Relaxed structures: Pm-3m VIr3(100) on Fm-3m Cu(100)

4 cells of VIr3(100) on 9 of Cu(100), with [001] along [011]; the film is strained by −0.4% and −0.4% in the plane and +0.3% along its normal. The learned potential PET-MAD placed the film on the substrate, for up to three pairs of terminations. DFT then relaxed up to 6 Å on each side of the interface, with the rest of the substrate held and the rest of the film rigid, and the same atoms of each slab alone.

The interface (63 Cu, 48 Ir and 16 V atoms), relaxed in r2SCAN+rVV10:
127
Lattice="7.5718 0 0 0 7.5718 0 0 0 40.32" pbc="T T F"
Cu 0 2.523 7.237
Cu 2.524 2.523 7.237
Cu 5.048 2.523 7.237
Cu 0 5.047 7.237
Cu 2.524 5.047 7.237
Cu 5.048 5.047 7.237
Cu 0 7.57 7.237
Cu 2.524 7.57 7.237
Cu 5.048 7.57 7.237
Cu 1.261 1.261 8.955
Cu 3.785 1.261 8.955
Cu 6.309 1.261 8.955
Cu 1.261 3.784 8.955
Cu 3.785 3.784 8.955
Cu 6.309 3.784 8.955
Cu 1.261 6.308 8.955
Cu 3.785 6.308 8.955
Cu 6.309 6.308 8.955
Cu 0.001 0.001 10.733
Cu 2.525 0.001 10.733
Cu 5.048 0.001 10.733
Cu 0.001 2.525 10.733
Cu 2.525 2.525 10.733
Cu 5.048 2.525 10.733
Cu 0.001 5.049 10.733
Cu 2.525 5.049 10.733
Cu 5.048 5.049 10.733
Cu 1.262 1.262 12.486
Cu 3.786 1.262 12.486
Cu 6.31 1.262 12.486
Cu 1.262 3.786 12.486
Cu 3.786 3.786 12.486
Cu 6.31 3.786 12.486
Cu 1.262 6.31 12.486
Cu 3.786 6.31 12.486
Cu 6.31 6.31 12.486
Cu 5.049 0.004 14.253
Cu 2.533 2.53 14.26
Cu 5.049 2.524 14.253
Cu 7.564 2.532 14.262
Cu 0.001 5.046 14.253
Cu 2.521 5.046 14.253
Cu 5.048 5.049 14.27
Cu 2.531 7.564 14.255
Cu 7.565 7.563 14.258
Cu 1.267 1.254 15.928
Cu 3.775 3.773 16.018
Cu 6.319 3.777 16.024
Cu 3.767 6.328 16.006
Cu 6.326 6.324 16.013
Cu 3.837 1.264 16.054
Cu 6.265 1.265 16.051
Cu 1.261 3.828 16.051
Cu 1.26 6.255 16.055
Cu 0.051 0.043 17.714
Cu 2.481 0.039 17.717
Cu 0.057 2.466 17.709
Cu 2.478 2.467 17.712
Cu 5.031 5.08 17.657
Cu 2.616 5.031 17.933
Cu 7.458 5.031 17.95
Cu 5.056 7.491 17.925
Cu 5.059 2.648 17.956
V 1.28 1.23 19.906
Ir 3.234 3.184 19.911
Ir 6.904 3.178 19.917
Ir 3.246 6.837 19.9
Ir 6.892 6.843 19.907
V 5.07 1.234 20.04
V 1.278 5.008 20.04
V 5.075 5 20.043
Ir 3.167 1.224 21.72
Ir 6.97 1.224 21.729
Ir 1.284 3.11 21.733
Ir 1.284 6.912 21.716
Ir 5.068 3.121 21.837
Ir 3.179 5.012 21.835
Ir 6.959 5.012 21.836
Ir 5.068 6.901 21.835
Ir 3.163 3.105 23.72
Ir 6.974 3.106 23.721
Ir 3.162 6.917 23.718
Ir 6.975 6.917 23.719
V 1.284 1.226 23.773
V 5.07 1.223 23.76
V 1.285 5.01 23.761
V 5.069 5.013 23.773
Ir 3.175 1.226 25.617
Ir 6.961 1.226 25.617
Ir 1.283 3.116 25.617
Ir 5.069 3.116 25.617
Ir 3.175 5.012 25.617
Ir 6.961 5.012 25.617
Ir 1.283 6.902 25.617
Ir 5.069 6.902 25.617
V 1.283 1.224 27.523
V 5.069 1.224 27.523
Ir 3.176 3.118 27.523
Ir 6.962 3.118 27.523
V 1.283 5.01 27.523
V 5.069 5.01 27.523
Ir 3.176 6.904 27.523
Ir 6.962 6.904 27.523
Ir 3.176 1.226 29.406
Ir 6.962 1.226 29.406
Ir 1.283 3.118 29.407
Ir 5.069 3.118 29.407
Ir 3.176 5.011 29.406
Ir 6.962 5.011 29.406
Ir 1.283 6.903 29.407
Ir 5.069 6.903 29.407
Ir 3.174 3.117 31.332
Ir 6.96 3.117 31.332
Ir 3.174 6.903 31.332
Ir 6.96 6.903 31.332
V 1.288 1.224 31.392
V 5.073 1.224 31.392
V 1.288 5.01 31.392
V 5.073 5.01 31.392
Ir 3.181 1.224 33.12
Ir 6.967 1.224 33.12
Ir 1.284 3.119 33.121
Ir 5.07 3.119 33.121
Ir 3.181 5.01 33.12
Ir 6.967 5.01 33.12
Ir 1.284 6.905 33.121
Ir 5.07 6.905 33.121

The strained slab of Pm-3m VIr3(100) alone (48 Ir and 16 V atoms), relaxed in r2SCAN+rVV10:
64
Lattice="7.5718 0 0 0 7.5718 0 0 0 26.88" pbc="T T F"
V 1.284 1.225 6.909
V 5.071 1.224 6.909
Ir 3.177 3.116 6.896
Ir 6.963 3.117 6.896
V 1.285 5.01 6.909
V 5.07 5.01 6.909
Ir 3.177 6.903 6.896
Ir 6.963 6.902 6.896
Ir 3.177 1.224 8.726
Ir 6.963 1.224 8.725
Ir 1.284 3.117 8.725
Ir 5.07 3.117 8.725
Ir 3.177 5.01 8.725
Ir 6.963 5.01 8.726
Ir 1.284 6.903 8.725
Ir 5.07 6.903 8.725
V 1.285 1.224 10.673
V 5.071 1.224 10.673
Ir 3.177 3.117 10.661
Ir 6.963 3.117 10.661
V 1.285 5.01 10.673
V 5.071 5.01 10.673
Ir 3.177 6.903 10.661
Ir 6.963 6.903 10.661
Ir 3.177 1.225 12.549
Ir 6.963 1.225 12.549
Ir 1.284 3.115 12.549
Ir 5.07 3.115 12.549
Ir 3.177 5.011 12.549
Ir 6.963 5.011 12.549
Ir 1.284 6.901 12.549
Ir 5.07 6.901 12.549
V 1.284 1.223 14.455
V 5.07 1.223 14.455
Ir 3.177 3.117 14.455
Ir 6.963 3.117 14.455
V 1.284 5.009 14.455
V 5.07 5.009 14.455
Ir 3.177 6.903 14.455
Ir 6.963 6.903 14.455
Ir 3.177 1.225 16.338
Ir 6.963 1.225 16.338
Ir 1.284 3.117 16.339
Ir 5.07 3.117 16.339
Ir 3.177 5.01 16.338
Ir 6.963 5.01 16.338
Ir 1.284 6.902 16.339
Ir 5.07 6.902 16.339
V 1.289 1.224 18.323
V 5.075 1.224 18.323
Ir 3.175 3.116 18.264
Ir 6.961 3.116 18.264
V 1.289 5.009 18.323
V 5.075 5.009 18.323
Ir 3.175 6.902 18.264
Ir 6.961 6.902 18.264
Ir 3.183 1.223 20.052
Ir 6.968 1.223 20.052
Ir 1.286 3.118 20.053
Ir 5.072 3.118 20.053
Ir 3.183 5.009 20.052
Ir 6.968 5.009 20.052
Ir 1.286 6.904 20.053
Ir 5.072 6.904 20.053

The interface (63 Cu, 48 Ir and 16 V atoms), relaxed in r2SCAN+rVV10:
127
Lattice="7.5718 0 0 0 7.5718 0 0 0 40.32" pbc="T T F"
Cu 0 2.523 7.196
Cu 2.524 2.523 7.196
Cu 5.048 2.523 7.196
Cu 0 5.047 7.196
Cu 2.524 5.047 7.196
Cu 5.048 5.047 7.196
Cu 0 7.57 7.196
Cu 2.524 7.57 7.196
Cu 5.048 7.57 7.196
Cu 1.261 1.261 8.914
Cu 3.785 1.261 8.914
Cu 6.309 1.261 8.914
Cu 1.261 3.784 8.914
Cu 3.785 3.784 8.914
Cu 6.309 3.784 8.914
Cu 1.261 6.308 8.914
Cu 3.785 6.308 8.914
Cu 6.309 6.308 8.914
Cu 0.001 0.001 10.692
Cu 2.525 0.001 10.692
Cu 5.048 0.001 10.692
Cu 0.001 2.525 10.692
Cu 2.525 2.525 10.692
Cu 5.048 2.525 10.692
Cu 0.001 5.049 10.692
Cu 2.525 5.049 10.692
Cu 5.048 5.049 10.692
Cu 1.262 1.262 12.446
Cu 3.786 1.262 12.446
Cu 6.31 1.262 12.446
Cu 1.262 3.786 12.446
Cu 3.786 3.786 12.446
Cu 6.31 3.786 12.446
Cu 1.262 6.31 12.446
Cu 3.786 6.31 12.446
Cu 6.31 6.31 12.446
Cu 2.523 0.001 14.214
Cu 0.002 2.53 14.225
Cu 2.523 2.522 14.214
Cu 5.047 2.529 14.223
Cu 2.524 5.047 14.236
Cu 5.056 5.048 14.228
Cu 7.567 5.047 14.229
Cu 0.002 7.565 14.224
Cu 5.047 7.566 14.223
Cu 6.307 1.261 15.925
Cu 1.297 1.261 16.005
Cu 3.749 1.262 16.006
Cu 1.244 3.768 15.983
Cu 3.806 3.764 15.975
Cu 6.313 3.821 16.035
Cu 1.244 6.326 15.982
Cu 3.807 6.33 15.975
Cu 6.312 6.273 16.036
Cu 2.538 5.048 17.59
Cu 5.074 0.041 17.704
Cu 7.54 0.045 17.703
Cu 5.075 2.481 17.704
Cu 7.54 2.476 17.702
Cu 2.52 2.603 17.861
Cu 0.116 5.045 17.913
Cu 4.95 5.046 17.883
Cu 2.52 7.491 17.857
Ir 6.28 1.255 19.817
Ir 4.358 3.18 19.944
Ir 4.358 6.9 19.942
Ir 2.487 1.255 19.976
Ir 0.62 3.179 19.954
Ir 2.485 5.04 20.006
Ir 6.278 5.04 20.004
Ir 0.62 6.902 19.953
V 6.275 3.131 21.609
V 6.275 6.95 21.608
Ir 0.576 1.254 21.74
Ir 4.404 1.254 21.733
V 2.49 3.162 21.683
V 2.49 6.919 21.681
Ir 0.607 5.04 21.808
Ir 4.371 5.04 21.801
Ir 2.49 1.254 23.686
Ir 6.275 1.254 23.694
Ir 0.596 3.141 23.702
Ir 4.383 3.141 23.7
Ir 2.49 5.04 23.718
Ir 6.275 5.04 23.71
Ir 0.596 6.939 23.702
Ir 4.383 6.939 23.7
Ir 0.597 1.254 25.564
Ir 4.383 1.254 25.564
V 2.49 3.147 25.564
V 6.275 3.147 25.564
Ir 0.597 5.04 25.564
Ir 4.383 5.04 25.564
V 2.49 6.933 25.564
V 6.275 6.933 25.564
Ir 2.49 1.253 27.47
Ir 6.276 1.253 27.47
Ir 0.596 3.148 27.47
Ir 4.382 3.148 27.47
Ir 2.49 5.039 27.47
Ir 6.276 5.039 27.47
Ir 0.596 6.934 27.47
Ir 4.382 6.934 27.47
V 2.492 3.146 29.304
V 6.278 3.146 29.304
V 2.492 6.932 29.304
V 6.278 6.932 29.304
Ir 0.596 1.252 29.387
Ir 4.381 1.252 29.387
Ir 0.596 5.038 29.387
Ir 4.381 5.038 29.387
Ir 2.491 1.252 31.312
Ir 6.277 1.252 31.312
Ir 0.597 3.146 31.312
Ir 4.383 3.146 31.312
Ir 2.491 5.038 31.312
Ir 6.277 5.038 31.312
Ir 0.597 6.932 31.312
Ir 4.383 6.932 31.312
V 2.493 3.148 33.085
V 6.279 3.148 33.085
V 2.493 6.934 33.085
V 6.279 6.934 33.085
Ir 0.6 1.25 33.192
Ir 4.385 1.25 33.192
Ir 0.6 5.036 33.192
Ir 4.385 5.036 33.192

The strained slab of Pm-3m VIr3(100) alone (48 Ir and 16 V atoms), relaxed in r2SCAN+rVV10:
64
Lattice="7.5718 0 0 0 7.5718 0 0 0 26.88" pbc="T T F"
Ir 2.491 1.252 6.834
Ir 6.277 1.252 6.834
Ir 0.598 3.145 6.834
Ir 4.384 3.145 6.834
Ir 2.491 5.038 6.834
Ir 6.277 5.038 6.834
Ir 0.598 6.93 6.834
Ir 4.384 6.93 6.834
V 2.491 3.145 8.499
V 6.277 3.145 8.499
V 2.491 6.931 8.499
V 6.277 6.931 8.499
Ir 0.597 1.252 8.639
Ir 4.383 1.252 8.639
Ir 0.597 5.038 8.639
Ir 4.383 5.038 8.639
Ir 2.491 1.252 10.558
Ir 6.277 1.252 10.558
Ir 0.598 3.145 10.558
Ir 4.384 3.145 10.558
Ir 2.491 5.038 10.558
Ir 6.277 5.038 10.558
Ir 0.598 6.931 10.558
Ir 4.384 6.931 10.558
Ir 0.598 1.252 12.424
Ir 4.384 1.252 12.424
V 2.491 3.144 12.423
V 6.277 3.144 12.423
Ir 0.598 5.038 12.424
Ir 4.384 5.038 12.424
V 2.491 6.93 12.423
V 6.277 6.93 12.423
Ir 2.491 1.25 14.329
Ir 6.277 1.25 14.329
Ir 0.597 3.146 14.33
Ir 4.383 3.146 14.33
Ir 2.491 5.036 14.329
Ir 6.277 5.036 14.329
Ir 0.597 6.932 14.33
Ir 4.383 6.932 14.33
Ir 0.597 1.25 16.246
Ir 4.382 1.25 16.246
V 2.493 3.144 16.164
V 6.279 3.144 16.164
Ir 0.597 5.036 16.246
Ir 4.382 5.036 16.246
V 2.493 6.93 16.164
V 6.279 6.93 16.164
Ir 2.492 1.249 18.172
Ir 6.278 1.249 18.172
Ir 0.598 3.144 18.171
Ir 4.384 3.144 18.171
Ir 2.492 5.035 18.172
Ir 6.278 5.035 18.172
Ir 0.598 6.93 18.171
Ir 4.384 6.93 18.171
V 2.494 3.146 19.945
V 6.28 3.146 19.945
V 2.494 6.932 19.945
V 6.28 6.932 19.945
Ir 0.601 1.247 20.052
Ir 4.386 1.247 20.052
Ir 0.601 5.033 20.052
Ir 4.386 5.033 20.052
